Relaxed structures: Fm-3m ZrN(100) on I41/amd LuVO4(110)

6 cells of ZrN(100) on 2 of LuVO4(110), with [011] along [001]; the film is strained by +1.1% and −4.4% in the plane and +0.7% along its normal. The learned potential PET-MAD placed the film on the substrate, for up to three pairs of terminations. DFT then relaxed up to 6 Å on each side of the interface, with the rest of the substrate held and the rest of the film rigid, and the same atoms of each slab alone.

The interface (16 Lu, 36 N, 64 O, 16 V and 36 Zr atoms), relaxed in r2SCAN+rVV10:
168
Lattice="3.3047 5.2397 0 -8.3078 5.2397 0 0 0 48" pbc="T T F"
O -1.312 1.158 7.427
O -1.18 4.079 7.422
O -3.814 6.398 7.427
O -3.682 9.319 7.422
V -1.25 2.621 8.28
V -3.752 7.861 8.28
Lu -5.406 5.241 8.537
Lu 0.4 5.241 8.537
O -2.674 2.278 9.244
O -5.176 7.518 9.244
O 0.166 2.966 9.254
O -2.335 8.206 9.254
O -3.885 4.825 10.003
O 1.921 4.825 10.003
O -6.927 5.659 9.998
O -1.12 5.659 9.998
Lu -4.154 2.621 10.852
Lu 1.653 2.621 10.852
V -8.306 5.239 10.909
V -2.5 5.239 10.909
O -0.198 1.403 11.832
O -2.297 3.83 11.824
O -2.699 6.643 11.832
O -4.799 9.069 11.824
O -5.201 3.83 12.45
O 0.605 3.83 12.45
O -5.606 6.646 12.445
O 0.2 6.646 12.445
Lu -1.251 2.62 13.379
V -5.405 5.24 13.379
V 0.402 5.24 13.379
Lu -3.752 7.86 13.379
O -6.772 4.808 14.305
O -0.966 4.808 14.305
O -4.037 5.672 14.305
O 1.769 5.672 14.305
O 0.285 2.188 14.908
O -2.786 3.052 14.908
O -2.217 7.427 14.908
O -5.288 8.292 14.908
Lu 0 0 15.834
V -4.154 2.62 15.834
V 1.652 2.62 15.834
Lu -2.502 5.24 15.834
O -4.353 4.04 16.761
O 1.453 4.04 16.761
O -6.456 6.439 16.761
O -0.65 6.439 16.761
O -1.052 1.2 17.364
O -1.45 4.04 17.364
O -3.553 6.439 17.364
O -3.951 9.28 17.364
V -1.251 2.62 18.29
Lu -5.405 5.24 18.29
Lu 0.402 5.24 18.29
V -3.752 7.86 18.29
O -2.618 2.188 19.216
O 0.117 3.052 19.216
O -5.12 7.427 19.216
O -2.385 8.292 19.216
O -3.869 4.808 19.82
O 1.937 4.808 19.82
O -6.94 5.672 19.82
O -1.134 5.672 19.82
V 0 0 20.745
Lu -4.154 2.62 20.745
Lu 1.652 2.62 20.745
V -2.502 5.24 20.745
O -0.206 1.414 21.689
O -2.317 3.82 21.676
O -2.686 6.659 21.676
O -4.797 9.066 21.689
O -5.162 3.784 22.32
O 0.569 3.851 22.252
O -5.572 6.628 22.252
O 0.158 6.695 22.321
Lu -1.299 2.615 23.232
V -5.338 5.238 23.184
V 0.334 5.24 23.185
Lu -3.705 7.863 23.232
O -6.682 4.764 24.149
O -1.06 4.777 24.078
O -3.944 5.7 24.078
O 1.678 5.714 24.15
O 0.298 2.208 24.661
O -5.301 8.269 24.661
O -2.698 3.016 25.073
O -2.305 7.461 25.07
Lu 3.304 5.238 25.38
Lu -2.502 5.238 25.58
V -6.656 7.857 25.701
V -0.85 7.858 25.936
O -4.266 4.313 26.674
O -0.739 6.163 26.674
O 2.06 4.054 26.761
O -7.063 6.421 26.761
Zr -4.701 4.784 28.701
Zr -0.298 5.687 28.701
Zr 2.451 3.941 28.837
Zr -7.45 6.53 28.837
N -1.398 0.887 28.909
N 0.246 3.5 28.945
N -2.5 5.235 28.884
N -5.245 6.97 28.945
N -3.602 9.584 28.909
Zr -1.935 3.047 29.016
Zr -3.064 7.423 29.015
N -0.847 7.855 28.991
N 0.82 1.309 31.137
N -4.708 4.8 31.108
N -0.291 5.671 31.107
N -5.819 9.161 31.136
N -1.93 3.047 31.152
Zr 0.281 3.498 31.217
Zr -6.921 4.377 31.216
Zr -2.5 5.235 31.209
Zr 1.921 6.093 31.216
Zr -5.28 6.973 31.217
N -3.07 7.423 31.152
Zr -0.847 7.855 31.23
Zr -1.941 3.052 33.497
N 0.27 3.489 33.497
Zr -4.71 4.799 33.497
N -2.5 5.235 33.497
Zr -0.289 5.672 33.497
N 1.922 6.109 33.497
Zr -7.48 6.545 33.497
N -5.269 6.982 33.497
Zr -3.058 7.418 33.497
N -0.847 7.855 33.497
Zr -5.827 9.165 33.497
N -3.617 9.602 33.497
N -1.941 3.052 35.802
Zr 0.27 3.489 35.802
N -4.71 4.799 35.802
Zr -2.5 5.235 35.802
N -0.289 5.672 35.802
Zr 1.922 6.109 35.802
N -7.48 6.545 35.802
Zr -5.269 6.982 35.802
N -3.058 7.418 35.802
Zr -0.847 7.855 35.802
N -5.827 9.165 35.802
Zr -3.617 9.602 35.802
Zr -1.943 3.051 38.088
N 0.27 3.487 38.121
Zr -4.712 4.797 38.088
N -2.5 5.234 38.121
Zr -0.291 5.671 38.088
N 1.922 6.107 38.121
Zr -7.482 6.544 38.088
N -5.269 6.98 38.121
Zr -3.06 7.417 38.088
N -0.847 7.854 38.121
Zr -5.829 9.164 38.088
N -3.616 9.6 38.121
Zr 0.268 3.488 40.288
Zr -2.501 5.235 40.288
Zr 1.921 6.108 40.288
Zr -5.27 6.981 40.288
Zr -0.848 7.855 40.288
Zr -3.618 9.601 40.288
N -1.94 3.051 40.498
N -4.71 4.797 40.498
N -0.288 5.671 40.498
N -7.479 6.544 40.498
N -3.057 7.417 40.498
N -5.826 9.164 40.498

The strained slab of Fm-3m ZrN(100) alone (36 N and 36 Zr atoms), relaxed in r2SCAN+rVV10:
72
Lattice="3.3047 5.2397 0 -8.3078 5.2397 0 0 0 25.6" pbc="T T F"
N 0.271 3.486 6.986
N -2.498 5.233 6.986
N 1.923 6.106 6.986
N -5.268 6.979 6.986
N -0.846 7.852 6.986
N -3.616 9.599 6.986
Zr -1.94 3.05 7.159
Zr -4.709 4.796 7.159
Zr -0.288 5.67 7.159
Zr -7.478 6.543 7.159
Zr -3.058 7.416 7.159
Zr -5.827 9.163 7.159
N -1.94 3.05 9.336
N -4.71 4.796 9.337
N -0.288 5.67 9.336
N -7.479 6.543 9.337
N -3.057 7.416 9.337
N -5.826 9.163 9.337
Zr 0.271 3.486 9.363
Zr -2.499 5.233 9.363
Zr 1.923 6.106 9.364
Zr -5.268 6.979 9.364
Zr -0.846 7.853 9.364
Zr -3.616 9.6 9.363
Zr -1.94 3.05 11.648
N 0.271 3.486 11.648
Zr -4.71 4.796 11.648
N -2.499 5.233 11.648
Zr -0.288 5.67 11.648
N 1.923 6.106 11.648
Zr -7.479 6.543 11.648
N -5.268 6.98 11.648
Zr -3.057 7.416 11.648
N -0.846 7.853 11.648
Zr -5.826 9.163 11.648
N -3.616 9.599 11.648
N -1.94 3.05 13.953
Zr 0.271 3.486 13.953
N -4.71 4.796 13.953
Zr -2.499 5.233 13.953
N -0.288 5.67 13.953
Zr 1.923 6.106 13.953
N -7.479 6.543 13.953
Zr -5.268 6.98 13.953
N -3.057 7.416 13.953
Zr -0.846 7.853 13.953
N -5.826 9.163 13.953
Zr -3.616 9.599 13.953
Zr -1.942 3.049 16.238
Zr -4.711 4.795 16.238
Zr -0.29 5.668 16.238
Zr -7.481 6.542 16.238
Zr -3.059 7.415 16.238
Zr -5.828 9.162 16.238
N 0.271 3.485 16.271
N -2.499 5.231 16.271
N 1.923 6.105 16.271
N -5.268 6.978 16.271
N -0.846 7.851 16.271
N -3.616 9.598 16.271
Zr 0.269 3.486 18.439
Zr -2.5 5.233 18.439
Zr 1.922 6.106 18.439
Zr -5.269 6.979 18.439
Zr -0.848 7.853 18.439
Zr -3.617 9.599 18.439
N -1.939 3.049 18.648
N -4.709 4.795 18.648
N -0.287 5.668 18.648
N -7.478 6.542 18.648
N -3.056 7.415 18.648
N -5.826 9.162 18.648
